Relaxed crystal structures

ScNiGe3 (Cmmm), relaxed in r2SCAN:
{"group": "Cmmm", "cell": {"a": 4.003, "b": 21.216, "c": 3.966}, "sites": [["Sc", "4j", 0, 0.169, 0.5], ["Ni", "4i", 0, 0.3878, 0], ["Ge", "4i", 0, 0.2828, 0], ["Ge", "4i", 0, 0.0584, 0], ["Ge", "4j", 0, 0.442, 0.5]]}

NiIrSn3 (Pnma), relaxed in r2SCAN:
{"group": "Pnma", "cell": {"a": 12.848, "b": 4.226, "c": 7.276}, "sites": [["Ir", "4c", 0.1494, 0.25, 0.0831], ["Ni", "4c", 0.354, 0.25, 0.0836], ["Sn", "4c", 0.2477, 0.25, 0.7479], ["Sn", "4c", 0.9315, 0.25, 0.0894], ["Sn", "4c", 0.5713, 0.25, 0.0742]]}

NiIrGe3 (Pnma), relaxed in r2SCAN:
{"group": "Pnma", "cell": {"a": 12.13, "b": 3.912, "c": 6.646}, "sites": [["Ir", "4c", 0.1474, 0.25, 0.0815], ["Ni", "4c", 0.3606, 0.25, 0.0803], ["Ge", "4c", 0.2414, 0.25, 0.7387], ["Ge", "4c", 0.9357, 0.25, 0.0888], ["Ge", "4c", 0.5643, 0.25, 0.0727]]}

NiIrSb3 (Pnma), relaxed in PBEsol:
{"group": "Pnma", "cell": {"a": 12.489, "b": 4.365, "c": 7.363}, "sites": [["Ir", "4c", 0.1491, 0.25, 0.0858], ["Ni", "4c", 0.3642, 0.25, 0.0803], ["Sb", "4c", 0.2553, 0.25, 0.7529], ["Sb", "4c", 0.9255, 0.25, 0.0885], ["Sb", "4c", 0.5774, 0.25, 0.0713]]}

NiPtSi3 (P-3m1), relaxed in r2SCAN:
{"group": "P-3m1", "cell": {"a": 3.775, "c": 11.564}, "sites": [["Ni", "2d", "1/3", "2/3", 0.1316], ["Pt", "2d", "1/3", "2/3", 0.3519], ["Si", "2c", 0, 0, 0.2146], ["Si", "2d", "1/3", "2/3", 0.9349], ["Si", "2d", "1/3", "2/3", 0.5648]]}

NiPtGe3 (P-3m1), relaxed in r2SCAN:
{"group": "P-3m1", "cell": {"a": 3.933, "c": 12.069}, "sites": [["Ni", "2d", "1/3", "2/3", 0.1348], ["Pt", "2d", "1/3", "2/3", 0.3478], ["Ge", "2c", 0, 0, 0.2278], ["Ge", "2d", "1/3", "2/3", 0.9357], ["Ge", "2d", "1/3", "2/3", 0.5688]]}

NiRhPb3 (Pnma), relaxed in r2SCAN:
{"group": "Pnma", "cell": {"a": 13.53, "b": 4.33, "c": 7.512}, "sites": [["Rh", "4c", 0.1532, 0.25, 0.0846], ["Ni", "4c", 0.3481, 0.25, 0.0845], ["Pb", "4c", 0.2503, 0.25, 0.7518], ["Pb", "4c", 0.9298, 0.25, 0.0913], ["Pb", "4c", 0.5756, 0.25, 0.0735]]}

NiRhPb3 (Pnma), relaxed in PBEsol:
{"group": "Pnma", "cell": {"a": 13.35, "b": 4.32, "c": 7.462}, "sites": [["Rh", "4c", 0.1532, 0.25, 0.0839], ["Ni", "4c", 0.3486, 0.25, 0.0841], ["Pb", "4c", 0.2503, 0.25, 0.7505], ["Pb", "4c", 0.9298, 0.25, 0.0911], ["Pb", "4c", 0.5754, 0.25, 0.0733]]}

NiPtPb3 (Pnma), relaxed in PBEsol:
{"group": "Pnma", "cell": {"a": 13.143, "b": 4.437, "c": 7.652}, "sites": [["Pt", "4c", 0.1503, 0.25, 0.085], ["Ni", "4c", 0.3493, 0.25, 0.0825], ["Pb", "4c", 0.2534, 0.25, 0.7524], ["Pb", "4c", 0.929, 0.25, 0.0994], ["Pb", "4c", 0.5767, 0.25, 0.0648]]}

NiPtPb3 (Pnma), relaxed in r2SCAN:
{"group": "Pnma", "cell": {"a": 13.269, "b": 4.462, "c": 7.703}, "sites": [["Pt", "4c", 0.1501, 0.25, 0.0851], ["Ni", "4c", 0.3488, 0.25, 0.0825], ["Pb", "4c", 0.2537, 0.25, 0.7525], ["Pb", "4c", 0.9291, 0.25, 0.0999], ["Pb", "4c", 0.5768, 0.25, 0.0645]]}

NiPtPb3 (P-3m1), no spin, relaxed in r2SCAN:
{"group": "P-3m1", "cell": {"a": 4.449, "c": 13.317}, "sites": [["Ni", "2d", "1/3", "2/3", 0.1431], ["Pt", "2d", "1/3", "2/3", 0.3402], ["Pb", "2c", 0, 0, 0.2365], ["Pb", "2d", "1/3", "2/3", 0.9301], ["Pb", "2d", "1/3", "2/3", 0.5757]]}

NiPdPb3 (Pnma), relaxed in PBEsol:
{"group": "Pnma", "cell": {"a": 13.148, "b": 4.404, "c": 7.653}, "sites": [["Pd", "4c", 0.1509, 0.25, 0.0859], ["Ni", "4c", 0.3509, 0.25, 0.0836], ["Pb", "4c", 0.2511, 0.25, 0.7534], ["Pb", "4c", 0.9296, 0.25, 0.0977], ["Pb", "4c", 0.5766, 0.25, 0.0678]]}

NiIrIn3 (P21/m), relaxed in PBEsol:
{"group": "P2_1/m", "cell": {"a": 7.645, "b": 4.441, "c": 5.402, "beta": 89.6}, "sites": [["Ir", "2e", 0.0889, 0.25, 0.1464], ["Ni", "2e", 0.4167, 0.25, 0.8587], ["In", "2e", 0.7406, 0.25, 0.0018], ["In", "2e", 0.4205, 0.25, 0.358], ["In", "2e", 0.083, 0.25, 0.6444]]}

NiPtPb3 (Pmma), no spin, relaxed in r2SCAN:
{"group": "Pmma", "cell": {"a": 13.339, "b": 4.436, "c": 7.723}, "sites": [["Pt", "4i", 0.1463, 0, 0.3372], ["Ni", "4j", 0.1548, 0.5, 0.8349], ["Pb", "2e", 0.25, 0, 0.9905], ["Pb", "2f", 0.25, 0.5, 0.5146], ["Pb", "4i", 0.9266, 0, 0.3214], ["Pb", "4j", 0.9252, 0.5, 0.8437]]}

CoNiSn3 (Pnma), relaxed in r2SCAN:
{"group": "Pnma", "cell": {"a": 12.525, "b": 4.122, "c": 7.156}, "sites": [["Co", "4c", 0.1497, 0.25, 0.0832], ["Ni", "4c", 0.3497, 0.25, 0.0838], ["Sn", "4c", 0.2486, 0.25, 0.7505], ["Sn", "4c", 0.9286, 0.25, 0.0794], ["Sn", "4c", 0.571, 0.25, 0.0863]]}

CoNiSn3 (P-3m1), relaxed in r2SCAN:
{"group": "P-3m1", "cell": {"a": 4.121, "c": 12.581}, "sites": [["Co", "2d", "1/3", "2/3", 0.1496], ["Ni", "2d", "1/3", "2/3", 0.3492], ["Sn", "2c", 0, 0, 0.2457], ["Sn", "2d", "1/3", "2/3", 0.9301], ["Sn", "2d", "1/3", "2/3", 0.5725]]}

CoNiSn3 (P3m1), relaxed in r2SCAN:
{"group": "P3m1", "cell": {"a": 4.42, "c": 5.315}, "sites": [["Co", "1b", "1/3", "2/3", 0.13], ["Ni", "1c", "2/3", "1/3", 0.8033], ["Sn", "1a", 0, 0, -0.0198], ["Sn", "1b", "1/3", "2/3", 0.626], ["Sn", "1c", "2/3", "1/3", 0.3114]]}

CoNiSn3 (Pnnm), relaxed in r2SCAN:
{"group": "Pnnm", "cell": {"a": 12.538, "b": 7.172, "c": 4.11}, "sites": [["Co", "4g", 0.1483, 0.3313, 0], ["Ni", "4g", 0.3483, 0.3349, 0], ["Sn", "4g", 0.2506, 0.0004, 0], ["Sn", "4g", 0.9286, 0.3366, 0], ["Sn", "4g", 0.5713, 0.3321, 0]]}
